Relaxed crystal structures

Co2FeO4 (Fd-3m), relaxed in r2SCAN:
{"group": "Fd-3m", "origin": 2, "cell": {"a": 8.229}, "sites": [["Fe", "8a", 0.125, 0.125, 0.125], ["Co", "16d", 0.5, 0.5, 0.5], ["O", "32e", 0.2572, 0.2572, 0.2572]]}
